Relaxed structures from a DFT study of Cr on Mo's site at the 1/2⟨111⟩ edge dislocation in Mo (Im-3m)

They can include metastable forms and reference structures, such as a clean host or a free molecule. Learned potentials proposed many of the starting structures, and made any amorphous part.

The defect in the dipole's cell (CrMo608), relaxed in PBEsol with the first 428 atoms held:
609
Lattice="39.4671 0 0 0.48 30.9928 -2.5555 0 0 7.6665" pbc="T T T"
Mo 0.737 15.525 -1.279
Mo 19.166 15.548 -1.276
Mo 3.352 15.666 -1.283
Mo 16.553 15.688 -1.271
Mo 5.978 15.79 -1.285
Mo 13.926 15.808 -1.269
Mo 8.623 15.868 -1.281
Mo 11.278 15.875 -1.274
Mo 19.305 20.083 -1.265
Mo 3.249 20.169 -1.292
Mo 16.651 20.191 -1.264
Mo 5.921 20.255 -1.288
Mo 8.605 20.305 -1.281
Mo 11.294 20.31 -1.274
Mo 13.979 20.27 -1.267
Mo 3.116 24.606 -1.279
Mo 16.776 24.633 -1.279
Mo 5.853 24.684 -1.278
Mo 8.585 24.732 -1.278
Mo 11.314 24.739 -1.277
Mo 14.043 24.704 -1.277
Mo 19.711 28.874 -1.284
Mo 2.982 28.958 -1.275
Mo 16.897 29.002 -1.282
Mo 5.782 29.067 -1.276
Mo 8.563 29.141 -1.276
Mo 14.105 29.103 -1.283
Mo 11.332 29.156 -1.281
Mo 7.921 9.15 -0.061
Mo 0.536 0.027 -0.001
Mo 17.433 0.123 -0.001
Mo 3.369 0.162 -0.002
Mo 6.193 0.287 -0.003
Mo 14.602 0.259 -0.001
Mo 8.998 0.365 -0.001
Mo 11.792 0.355 -0.001
Mo 26 4.092 0.002
Mo 28.751 4.053 -0.001
Mo 31.499 4.063 -0.003
Mo 34.255 4.121 -0.004
Mo 23.237 4.174 0.003
Mo 37.024 4.211 -0.005
Mo 0.342 4.321 -0.009
Mo 20.457 4.281 0.006
Mo 3.151 4.448 -0.015
Mo 17.654 4.41 0.012
Mo 6.005 4.602 -0.018
Mo 14.806 4.567 0.015
Mo 11.882 4.737 0
Mo 8.942 4.756 -0.001
Mo 26.061 8.509 -0.007
Mo 28.769 8.474 -0.003
Mo 31.477 8.481 0.001
Mo 34.185 8.527 0.005
Mo 23.36 8.578 -0.009
Mo 36.887 8.604 0.007
Mo 20.668 8.673 -0.008
Mo 39.581 8.703 0.005
Mo 2.783 8.817 0
Mo 17.996 8.785 -0.003
Mo 15.368 8.926 0.015
Mo 5.402 8.957 -0.021
Mo 10.372 9.237 0.008
Mo 28.786 12.909 -0.006
Mo 31.459 12.915 0.003
Mo 26.12 12.958 -0.013
Mo 34.122 12.977 0.009
Mo 23.472 13.054 -0.015
Mo 36.768 13.08 0.011
Mo 20.845 13.179 -0.012
Mo 39.395 13.207 0.009
Mo 2.541 13.349 0.006
Mo 18.233 13.32 -0.008
Mo 5.145 13.5 0.004
Mo 15.631 13.474 -0.004
Mo 7.76 13.626 0.002
Mo 13.021 13.609 -0.001
Mo 10.391 13.67 0
Mo 20.969 17.727 0.007
Mo 39.271 17.75 -0.011
Mo 2.426 17.883 -0.013
Mo 18.353 17.864 0.012
Mo 5.066 17.995 -0.012
Mo 15.719 17.981 0.014
Mo 7.724 18.072 -0.007
Mo 10.396 18.096 0.002
Mo 13.065 18.064 0.01
Mo 2.286 22.367 -0.008
Mo 15.813 22.448 0.007
Mo 18.508 22.36 0.006
Mo 4.986 22.452 -0.007
Mo 7.693 22.509 -0.004
Mo 10.401 22.529 0.001
Mo 13.109 22.507 0.004
Mo 2.124 26.756 0.004
Mo 18.688 26.756 -0.007
Mo 4.898 26.854 0.002
Mo 7.657 26.924 0.001
Mo 10.407 26.95 0
Mo 13.156 26.926 -0.003
Mo 15.914 26.857 -0.004
Mo 12.836 9.119 0.058
Mo 4.847 6.682 1.25
Mo 7.726 6.818 1.226
Mo 22.242 2.038 1.281
Mo 36.157 2.006 1.274
Mo 38.969 2.127 1.272
Mo 19.421 2.17 1.283
Mo 2.33 2.26 1.269
Mo 16.58 2.319 1.285
Mo 5.179 2.408 1.269
Mo 8.033 2.543 1.271
Mo 13.721 2.477 1.281
Mo 10.875 2.571 1.279
Mo 25.12 6.316 1.276
Mo 27.85 6.268 1.276
Mo 30.578 6.262 1.276
Mo 33.309 6.298 1.277
Mo 22.385 6.396 1.278
Mo 36.044 6.367 1.277
Mo 19.643 6.496 1.283
Mo 38.785 6.46 1.275
Mo 2.066 6.567 1.267
Mo 16.886 6.612 1.296
Mo 14.068 6.742 1.31
Mo 11.056 6.852 1.3
Mo 27.882 10.699 1.27
Mo 30.571 10.69 1.277
Mo 33.258 10.725 1.284
Mo 22.534 10.842 1.262
Mo 25.2 10.752 1.264
Mo 35.934 10.801 1.29
Mo 38.594 10.906 1.29
Mo 1.764 11.03 1.288
Mo 19.887 10.957 1.265
Mo 17.268 11.093 1.27
Mo 4.369 11.178 1.281
Mo 14.681 11.264 1.281
Mo 6.945 11.353 1.271
Mo 12.107 11.42 1.286
Mo 9.524 11.462 1.274
Mo 22.646 15.356 1.27
Mo 38.463 15.43 1.279
Mo 20.036 15.499 1.276
Mo 1.608 15.573 1.275
Mo 17.425 15.642 1.284
Mo 4.225 15.71 1.271
Mo 6.857 15.822 1.271
Mo 14.804 15.772 1.287
Mo 9.509 15.879 1.276
Mo 12.163 15.86 1.284
Mo 20.184 20.042 1.288
Mo 1.477 20.097 1.264
Mo 4.138 20.201 1.263
Mo 14.872 20.248 1.29
Mo 17.538 20.157 1.291
Mo 6.814 20.276 1.27
Mo 9.502 20.311 1.276
Mo 12.19 20.302 1.284
Mo 4.029 24.635 1.277
Mo 17.689 24.604 1.276
Mo 6.765 24.704 1.276
Mo 9.495 24.739 1.278
Mo 12.223 24.732 1.278
Mo 14.953 24.684 1.278
Mo 1.106 28.876 1.282
Mo 3.917 28.997 1.28
Mo 17.833 28.961 1.272
Mo 6.712 29.097 1.28
Mo 12.255 29.145 1.275
Mo 15.033 29.074 1.272
Mo 9.486 29.154 1.278
Mo 37.95 4.246 2.55
Mo 1.275 4.361 2.545
Mo 4.096 4.495 2.539
Mo 6.971 4.659 2.537
Mo 26.964 8.493 2.55
Mo 21.564 8.639 2.547
Mo 24.26 8.552 2.547
Mo 6.254 9.014 2.521
Mo 8.748 9.203 2.507
Mo 27.007 12.936 2.544
Mo 24.353 13.019 2.54
Mo 21.718 13.135 2.542
Mo 19.102 13.271 2.546
Mo 0.676 17.796 2.544
Mo 3.303 17.923 2.542
Mo 5.95 18.025 2.544
Mo 3.185 22.398 2.547
Mo 5.887 22.475 2.549
Mo 19.617 26.718 2.547
Mo 1.48 0.072 2.554
Mo 18.378 0.075 2.554
Mo 4.312 0.206 2.554
Mo 15.544 0.216 2.554
Mo 7.13 0.321 2.553
Mo 12.727 0.331 2.556
Mo 9.93 0.373 2.554
Mo 24.16 4.143 2.558
Mo 26.917 4.074 2.557
Mo 32.417 4.078 2.552
Mo 35.176 4.148 2.552
Mo 21.386 4.243 2.561
Mo 18.592 4.365 2.566
Mo 15.761 4.51 2.57
Mo 12.871 4.684 2.567
Mo 9.923 4.78 2.555
Mo 29.671 8.472 2.554
Mo 32.38 8.492 2.558
Mo 35.087 8.55 2.561
Mo 37.787 8.635 2.562
Mo 1.008 8.739 2.56
Mo 18.882 8.746 2.551
Mo 3.665 8.86 2.552
Mo 16.235 8.876 2.562
Mo 13.665 9.045 2.599
Mo 11.18 9.222 2.593
Mo 29.677 12.905 2.552
Mo 32.348 12.93 2.561
Mo 35.006 13.008 2.566
Mo 37.646 13.12 2.566
Mo 0.801 13.253 2.564
Mo 3.409 13.399 2.561
Mo 16.498 13.422 2.551
Mo 6.015 13.547 2.559
Mo 13.892 13.569 2.553
Mo 8.635 13.652 2.557
Mo 11.269 13.661 2.556
Mo 19.227 17.82 2.566
Mo 16.6 17.945 2.569
Mo 13.952 18.041 2.567
Mo 8.614 18.086 2.55
Mo 11.287 18.092 2.56
Mo 19.405 22.326 2.561
Mo 16.712 22.421 2.562
Mo 8.596 22.52 2.553
Mo 11.304 22.526 2.557
Mo 14.012 22.491 2.56
Mo 3.05 26.791 2.558
Mo 16.837 26.826 2.55
Mo 5.819 26.882 2.557
Mo 8.574 26.938 2.556
Mo 11.323 26.948 2.554
Mo 14.074 26.907 2.552
Mo 39.539 30.976 2.555
Mo 23.177 1.997 3.836
Mo 37.092 2.045 3.829
Mo 20.364 2.124 3.837
Mo 0.443 2.17 3.827
Mo 3.277 2.308 3.824
Mo 17.53 2.267 3.84
Mo 14.674 2.425 3.839
Mo 6.132 2.458 3.825
Mo 8.98 2.568 3.826
Mo 11.822 2.555 3.837
Mo 26.031 6.296 3.831
Mo 28.759 6.262 3.831
Mo 31.488 6.269 3.831
Mo 34.22 6.318 3.832
Mo 23.297 6.366 3.832
Mo 36.957 6.397 3.832
Mo 0.233 6.494 3.828
Mo 20.558 6.461 3.835
Mo 2.987 6.605 3.816
Mo 17.809 6.572 3.845
Mo 5.788 6.724 3.801
Mo 8.73 6.847 3.791
Mo 26.093 10.73 3.821
Mo 28.778 10.691 3.827
Mo 31.467 10.697 3.834
Mo 34.152 10.747 3.842
Mo 23.421 10.809 3.817
Mo 36.823 10.834 3.845
Mo 20.767 10.916 3.819
Mo 39.476 10.945 3.845
Mo 18.138 11.045 3.824
Mo 2.636 11.076 3.842
Mo 5.231 11.236 3.833
Mo 15.54 11.203 3.832
Mo 7.805 11.399 3.826
Mo 12.967 11.376 3.841
Mo 10.387 11.468 3.835
Mo 23.518 15.311 3.824
Mo 36.719 15.337 3.837
Mo 20.905 15.451 3.829
Mo 39.334 15.478 3.833
Mo 2.48 15.62 3.828
Mo 18.296 15.595 3.837
Mo 15.679 15.732 3.841
Mo 5.101 15.752 3.825
Mo 7.739 15.848 3.828
Mo 13.045 15.837 3.841
Mo 10.394 15.881 3.835
Mo 2.362 20.134 3.819
Mo 18.423 20.121 3.846
Mo 5.028 20.23 3.821
Mo 15.762 20.221 3.846
Mo 7.709 20.293 3.827
Mo 10.398 20.313 3.834
Mo 13.085 20.288 3.841
Mo 2.202 24.575 3.833
Mo 18.602 24.572 3.83
Mo 4.942 24.661 3.832
Mo 7.675 24.72 3.832
Mo 10.405 24.741 3.833
Mo 13.133 24.72 3.833
Mo 15.864 24.66 3.832
Mo 2.045 28.918 3.836
Mo 18.771 28.919 3.827
Mo 4.851 29.034 3.835
Mo 15.964 29.04 3.828
Mo 7.638 29.122 3.835
Mo 13.179 29.128 3.829
Mo 10.409 29.159 3.832
Mo 15.018 6.695 3.86
Mo 12.106 6.833 3.881
Mo 19.324 0.027 5.11
Mo 2.425 0.117 5.11
Mo 5.254 0.248 5.109
Mo 16.488 0.17 5.109
Mo 8.065 0.348 5.109
Mo 13.663 0.298 5.111
Mo 10.86 0.369 5.109
Mo 25.081 4.116 5.113
Mo 27.834 4.061 5.111
Mo 30.582 4.054 5.108
Mo 33.335 4.097 5.107
Mo 22.313 4.207 5.115
Mo 36.099 4.179 5.106
Mo 19.526 4.322 5.119
Mo 38.878 4.283 5.103
Mo 2.211 4.403 5.099
Mo 5.047 4.546 5.093
Mo 16.71 4.458 5.126
Mo 13.843 4.626 5.127
Mo 7.948 4.712 5.099
Mo 10.895 4.772 5.108
Mo 25.16 8.528 5.103
Mo 27.866 8.482 5.106
Mo 30.574 8.474 5.11
Mo 33.283 8.508 5.114
Mo 22.462 8.607 5.102
Mo 35.988 8.576 5.117
Mo 19.774 8.708 5.104
Mo 38.685 8.668 5.117
Mo 1.898 8.776 5.114
Mo 17.114 8.829 5.112
Mo 4.54 8.907 5.101
Mo 14.512 8.981 5.139
Mo 7.095 9.082 5.061
Mo 9.574 9.234 5.087
Mo 27.895 12.919 5.101
Mo 30.568 12.907 5.111
Mo 25.235 12.986 5.096
Mo 33.236 12.951 5.118
Mo 35.888 13.042 5.121
Mo 22.594 13.093 5.096
Mo 19.972 13.224 5.099
Mo 38.521 13.163 5.121
Mo 1.672 13.3 5.119
Mo 4.277 13.45 5.115
Mo 17.365 13.37 5.104
Mo 14.762 13.523 5.107
Mo 6.886 13.59 5.114
Mo 12.146 13.64 5.111
Mo 9.513 13.667 5.112
Mo 1.55 17.84 5.099
Mo 20.099 17.774 5.12
Mo 17.478 17.906 5.124
Mo 4.184 17.96 5.098
Mo 14.837 18.013 5.123
Mo 6.836 18.051 5.101
Mo 9.504 18.094 5.109
Mo 12.177 18.081 5.118
Mo 4.085 22.426 5.103
Mo 17.611 22.392 5.118
Mo 6.79 22.494 5.105
Mo 9.499 22.527 5.11
Mo 12.207 22.519 5.113
Mo 14.913 22.471 5.117
Mo 3.974 26.824 5.113
Mo 17.761 26.792 5.105
Mo 6.739 26.905 5.112
Mo 9.491 26.947 5.111
Mo 12.239 26.94 5.108
Mo 14.993 26.884 5.107
Mo 20.75 30.972 5.11
Mo 12.011 9.179 5.168
Mo 6.746 6.771 6.35
Mo 21.304 2.08 6.392
Mo 38.03 2.085 6.383
Mo 1.385 2.214 6.382
Mo 18.477 2.218 6.394
Mo 4.227 2.357 6.38
Mo 15.628 2.372 6.396
Mo 7.084 2.505 6.384
Mo 12.77 2.521 6.391
Mo 9.927 2.575 6.386
Mo 24.209 6.34 6.387
Mo 26.94 6.28 6.386
Mo 29.668 6.26 6.387
Mo 32.398 6.281 6.387
Mo 35.132 6.341 6.387
Mo 21.472 6.427 6.389
Mo 37.871 6.428 6.387
Mo 1.149 6.53 6.381
Mo 18.727 6.533 6.397
Mo 3.913 6.644 6.367
Mo 15.956 6.653 6.412
Mo 13.098 6.794 6.433
Mo 9.837 6.851 6.375
Mo 26.987 10.712 6.378
Mo 29.674 10.688 6.385
Mo 32.363 10.709 6.392
Mo 24.31 10.779 6.374
Mo 35.044 10.772 6.399
Mo 21.649 10.878 6.373
Mo 37.71 10.868 6.401
Mo 0.888 10.987 6.401
Mo 19.011 11 6.377
Mo 3.505 11.125 6.396
Mo 16.403 11.146 6.383
Mo 6.089 11.297 6.385
Mo 13.826 11.325 6.396
Mo 8.665 11.438 6.381
Mo 11.248 11.452 6.396
Mo 21.775 15.403 6.383
Mo 37.592 15.383 6.391
Mo 27.108 19.627 -1.287
Mo 29.688 19.553 -1.284
Mo 32.258 19.617 -1.274
Mo 24.532 19.794 -1.278
Mo 34.84 19.764 -1.278
Mo 37.435 19.926 -1.288
Mo 21.934 19.952 -1.27
Mo 0.596 20.057 -1.292
Mo 27.977 24.157 -1.338
Mo 31.324 24.165 -1.267
Mo 25.06 24.302 -1.309
Mo 22.266 24.426 -1.294
Mo 37.085 24.396 -1.262
Mo 19.516 24.538 -1.283
Mo 39.84 24.508 -1.275
Mo 28.254 28.439 -1.287
Mo 31.092 28.427 -1.274
Mo 33.94 28.539 -1.272
Mo 25.404 28.57 -1.286
Mo 22.547 28.73 -1.287
Mo 36.794 28.692 -1.271
Mo 39.631 28.832 -1.273
Mo 34.28 24.274 -1.246
Mo 28.805 17.349 -0.002
Mo 26.183 17.434 0.002
Mo 31.434 17.359 -0.003
Mo 34.052 17.459 -0.007
Mo 23.575 17.575 0.003
Mo 36.662 17.603 -0.007
Mo 28.89 21.787 -0.033
Mo 31.323 21.807 0.046
Mo 26.402 21.95 -0.047
Mo 33.819 21.988 0.037
Mo 23.836 22.121 -0.01
Mo 36.408 22.14 0.004
Mo 21.19 22.253 0.002
Mo 39.065 22.263 -0.006
Mo 30.152 26.217 -0.006
Mo 27.213 26.306 -0.02
Mo 33.094 26.332 0.019
Mo 24.316 26.485 -0.018
Mo 35.975 26.504 0.015
Mo 21.484 26.634 -0.013
Mo 38.798 26.641 0.009
Mo 30.145 30.624 -0.002
Mo 27.35 30.664 -0.003
Mo 32.942 30.675 0.001
Mo 24.532 30.781 -0.002
Mo 35.761 30.795 0
Mo 21.698 30.923 -0.001
Mo 38.593 30.93 -0.001
Mo 26.013 24.253 1.239
Mo 30.588 1.845 1.276
Mo 25.042 1.924 1.281
Mo 27.82 1.853 1.279
Mo 33.362 1.904 1.273
Mo 27.911 15.143 1.271
Mo 30.563 15.128 1.277
Mo 25.27 15.228 1.268
Mo 33.212 15.183 1.282
Mo 35.845 15.294 1.283
Mo 27.972 19.593 1.271
Mo 30.545 19.561 1.285
Mo 25.39 19.732 1.272
Mo 33.123 19.655 1.283
Mo 35.701 19.823 1.273
Mo 22.804 19.904 1.283
Mo 38.308 19.972 1.266
Mo 29.051 24.162 1.28
Mo 32.335 24.178 1.337
Mo 35.224 24.318 1.305
Mo 23.19 24.386 1.256
Mo 38.006 24.435 1.288
Mo 1.288 24.542 1.279
Mo 20.431 24.503 1.27
Mo 29.203 28.422 1.273
Mo 26.356 28.518 1.27
Mo 32.039 28.453 1.283
Mo 34.892 28.589 1.284
Mo 23.498 28.677 1.268
Mo 37.743 28.741 1.284
Mo 20.654 28.828 1.27
Mo 34.924 17.504 2.549
Mo 37.53 17.653 2.547
Mo 27.229 21.876 2.493
Mo 24.7 22.071 2.537
Mo 0.491 22.299 2.549
Mo 25.274 26.426 2.537
Mo 22.422 26.587 2.54
Mo 29.667 4.05 2.554
Mo 29.682 17.341 2.554
Mo 27.055 17.396 2.556
Mo 32.309 17.384 2.551
Mo 24.442 17.524 2.558
Mo 21.839 17.678 2.561
Mo 29.695 21.849 2.574
Mo 32.152 21.854 2.616
Mo 34.671 22.043 2.578
Mo 22.076 22.213 2.555
Mo 37.289 22.185 2.554
Mo 31.121 26.214 2.571
Mo 28.196 26.26 2.553
Mo 34.064 26.393 2.573
Mo 36.921 26.553 2.569
Mo 39.732 26.681 2.562
Mo 28.283 30.642 2.554
Mo 31.075 30.632 2.554
Mo 25.475 30.737 2.553
Mo 33.88 30.712 2.556
Mo 36.704 30.839 2.555
Mo 22.643 30.875 2.554
Mo 28.742 1.842 3.833
Mo 25.97 1.895 3.836
Mo 31.51 1.858 3.83
Mo 34.29 1.933 3.829
Mo 28.795 15.129 3.828
Mo 31.447 15.138 3.835
Mo 26.148 15.194 3.824
Mo 34.092 15.215 3.839
Mo 28.83 19.569 3.825
Mo 31.401 19.586 3.839
Mo 26.246 19.672 3.825
Mo 33.982 19.704 3.836
Mo 23.669 19.851 3.836
Mo 36.566 19.876 3.826
Mo 21.06 19.998 3.843
Mo 39.184 20.016 3.82
Mo 26.989 24.197 3.781
Cr 30.242 24.238 3.831
Mo 24.122 24.345 3.806
Mo 21.347 24.465 3.823
Mo 38.924 24.472 3.839
Mo 30.147 28.419 3.834
Mo 27.309 28.471 3.828
Mo 32.987 28.491 3.836
Mo 24.45 28.624 3.824
Mo 35.845 28.642 3.84
Mo 21.599 28.78 3.825
Mo 38.688 28.788 3.839
Mo 33.312 24.224 3.875
Mo 36.158 24.358 3.855
Mo 30.558 17.344 5.108
Mo 27.929 17.367 5.11
Mo 33.181 17.418 5.106
Mo 25.312 17.477 5.113
Mo 22.707 17.627 5.115
Mo 35.793 17.552 5.105
Mo 38.4 17.702 5.102
Mo 28.058 21.813 5.06
Mo 30.502 21.855 5.112
Mo 25.558 22.015 5.079
Mo 35.536 22.094 5.121
Mo 22.959 22.169 5.107
Mo 38.175 22.226 5.107
Mo 1.388 22.334 5.103
Mo 20.299 22.29 5.115
Mo 29.197 26.194 5.089
Mo 32.122 26.285 5.117
Mo 26.237 26.367 5.09
Mo 35.023 26.449 5.126
Mo 23.367 26.539 5.094
Mo 37.862 26.598 5.122
Mo 1.194 26.72 5.116
Mo 20.549 26.677 5.1
Mo 29.215 30.627 5.11
Mo 26.413 30.698 5.108
Mo 32.008 30.65 5.111
Mo 23.589 30.827 5.11
Mo 34.819 30.752 5.111
Mo 37.649 30.884 5.111
Mo 32.986 21.913 5.167
Mo 29.665 1.84 6.388
Mo 26.896 1.871 6.391
Mo 32.435 1.878 6.385
Mo 24.111 1.959 6.392
Mo 35.223 1.968 6.385
Mo 29.679 15.125 6.386
Mo 27.028 15.165 6.38
Mo 32.331 15.156 6.392
Mo 24.393 15.267 6.379
Mo 34.969 15.252 6.395
